Relaxed crystal structures

Pr4GaSe3 (Pm-3m), relaxed in r2SCAN:
{"group": "Pm-3m", "cell": {"a": 6.058}, "sites": [["Pr", "1a", 0, 0, 0], ["Pr", "3c", 0, 0.5, 0.5], ["Ga", "1b", 0.5, 0.5, 0.5], ["Se", "3d", 0.5, 0, 0]]}

Pr4GaSe3 (R-3m), relaxed in r2SCAN:
{"group": "R-3m", "cell": {"a": 4.216, "c": 43.601}, "sites": [["Ga", "3a", 0, 0, 0], ["Pr", "6c", 0, 0, 0.3764], ["Pr", "6c", 0, 0, 0.1269], ["Se", "6c", 0, 0, 0.2479], ["Se", "3b", 0, 0, 0.5]]}

KCu4Se3 (P4/mmm), relaxed in PBEsol:
{"group": "P4/mmm", "cell": {"a": 3.93, "c": 9.705}, "sites": [["K", "1a", 0, 0, 0], ["Cu", "4i", 0, 0.5, 0.3385], ["Se", "1b", 0, 0, 0.5], ["Se", "2h", 0.5, 0.5, 0.1968]]}

Y4BSe3 (R-3m), relaxed in r2SCAN:
{"group": "R-3m", "cell": {"a": 3.961, "c": 40.663}, "sites": [["B", "3a", 0, 0, 0], ["Y", "6c", 0, 0, 0.3674], ["Y", "6c", 0, 0, 0.1247], ["Se", "6c", 0, 0, 0.2509], ["Se", "3b", 0, 0, 0.5]]}
